Relaxed structures from a DFT study of Ga on In's site next to interstitial O in In2O3 (Ia-3); on the In site with 6 O at 2.13 to 2.23 Å

They can include metastable forms, forms that only their symmetry keeps from distorting, and reference structures, such as a clean host or a free molecule. Many lattices were held, and may come from another functional. Learned potentials proposed many of the starting structures, and made any amorphous part.

A supercell with the defect (1 Ga, 63 In and 97 O atoms), relaxed in r2SCAN:
161
Lattice="0 -10.157 -10.157 0 -10.157 10.157 -10.157 0 10.157" pbc="T T T"
In -2.2 -10.157 -7.628
In 0 -7.611 -7.289
O -0.973 -11.582 -6.435
O -1.424 -8.813 -6.057
In -2.562 -12.351 -5.103
In -0.001 -10.161 -5.083
O -1.465 -13.938 -4.166
O -3.657 -8.815 -4.114
O -4.125 -11.579 -3.747
O -1.369 -11.14 -3.701
O -0.97 -6.503 -3.742
In -0.045 -12.78 -3.003
In -2.212 -15.257 -2.533
In -2.873 -10.155 -2.547
In -2.203 -5.071 -2.538
In -5.077 -12.695 -2.198
In -0.001 -7.612 -2.2
O -3.75 -14.266 -1.425
O -1.016 -13.814 -1.389
O -6.419 -11.123 -1.425
O -1.345 -9.171 -1.416
O -4.122 -8.729 -1.347
O -0.969 -3.645 -1.339
O -1.4 -16.566 -0.958
O -3.646 -11.49 -0.976
O -1.429 -6.409 -0.972
In -5.069 -15.23 0.003
In -2.519 -13.021 -0.013
In -7.616 -12.351 -0.003
In -5.079 -10.159 -0.002
In -2.557 -7.951 -0.015
In -5.066 -5.079 0.019
In 0 -5.077 -0.003
In -2.542 -2.88 -0.002
O -3.644 -16.575 0.972
O -1.405 -11.477 0.984
O -6.507 -8.825 0.967
O -3.648 -6.423 0.978
O -1.424 -1.339 0.957
O -0.972 -18.888 1.335
O -4.078 -13.804 1.342
O -6.041 -11.59 1.342
O -1.29 -14.243 1.405
O -8.814 -11.124 1.419
O -3.738 -9.197 1.423
O -0.999 -8.693 1.366
O -6.403 -6.069 1.444
O -1.336 -4.113 1.424
O -4.09 -3.657 1.354
In -5.074 -7.63 2.204
In 0 -2.54 2.185
In -2.859 -15.226 2.529
In -7.274 -10.163 2.539
In -2.876 -5.082 2.543
In -2.205 -10.164 2.553
In -5.072 -12.703 2.883
In -5.089 -2.563 2.88
O -1.336 -16.196 3.647
O -8.817 -9.189 3.649
O -1.342 -6.066 3.644
O -3.757 -0.974 3.628
O -4.105 -16.656 3.736
O -6.414 -14.272 3.662
O -9.191 -13.82 3.718
O -0.951 -11.587 3.731
O -3.735 -11.134 3.666
O -6.045 -8.742 3.743
O -4.105 -6.512 3.745
O -6.414 -4.122 3.676
O -3.651 -13.899 4.114
O -6.502 -11.506 4.11
O -1.423 -8.826 4.115
O -8.736 -6.425 4.113
O -3.663 -3.747 4.108
In -0.004 -5.113 5.049
In -2.54 -17.432 5.074
In -5.079 -15.237 5.091
In -0.001 -15.231 5.08
In -7.62 -13.051 5.073
In -2.538 -12.358 5.086
In -5.078 -10.169 5.085
In 0.001 -10.162 5.081
In -7.619 -7.963 5.074
In -2.543 -7.29 5.081
In -5.077 -5.087 5.088
In -7.618 -2.883 5.084
O -8.737 -11.52 6.05
O -3.656 -8.827 6.05
O -6.51 -16.57 6.055
O -1.426 -13.896 6.052
O -6.509 -6.425 6.053
O -8.821 -14.328 6.435
O -4.124 -11.591 6.438
O -9.184 -8.739 6.419
O -0.977 -6.519 6.415
O -6.048 -3.655 6.424
O -6.419 -19.346 6.499
O -3.737 -16.204 6.504
O -6.061 -13.806 6.459
O -1.346 -11.129 6.504
O -6.411 -9.192 6.504
O -3.745 -6.06 6.508
O -8.817 -4.108 6.51
In -5.088 -17.765 7.274
In -5.08 -7.62 7.279
In -7.279 -15.188 7.647
In -2.888 -10.162 7.625
In -7.941 -10.144 7.616
In -7.274 -5.075 7.623
In -10.154 -17.764 7.963
In -5.118 -12.672 8.005
O -9.523 -11.325 8.642
O -8.806 -16.178 8.734
O -3.743 -14.257 8.734
O -1.342 -9.187 8.727
O -8.818 -6.039 8.73
O -6.05 -16.632 8.819
O -6.499 -11.134 8.813
O -4.116 -8.732 8.818
O -6.044 -6.502 8.822
O -9.186 -1.415 8.813
O -8.758 -12.579 8.891
O -8.73 -18.956 9.182
O -3.676 -11.489 9.204
O -8.729 -8.791 9.197
O -6.501 -3.736 9.194
O -6.476 -13.849 9.31
In -10.097 -15.158 10.129
In -2.536 -7.954 10.15
In -7.613 -17.422 10.166
In -5.115 -10.159 10.15
In -10.152 -10.065 10.249
In -7.609 -7.265 10.159
Ga -7.474 -12.486 10.306
O -6.508 -8.826 11.139
O -8.728 -3.738 11.116
O -8.582 -13.87 11.192
O -8.737 -11.184 11.44
O -9.189 -16.636 11.488
O -6.105 -11.687 11.453
O -9.185 -6.505 11.493
O -3.751 -9.2 11.571
O -6.408 -6.048 11.584
In -10.103 -12.683 12.337
In -5.071 -7.621 12.359
In -7.942 -15.25 12.719
In -7.287 -10.182 12.668
In -7.955 -5.077 12.688
In -10.149 -7.617 13.045
O -8.823 -9.217 13.781
O -9.189 -13.805 13.911
O -6.055 -8.744 13.886
O -6.512 -11.503 14.24
O -8.72 -6.439 14.247
In -5.084 -10.157 15.227
In -7.61 -7.965 15.23
O -8.727 -11.494 16.207
O -9.186 -8.727 16.566
In -10.155 -12.695 17.435
In -7.959 -10.15 17.774
In -10.156 -10.151 20.309
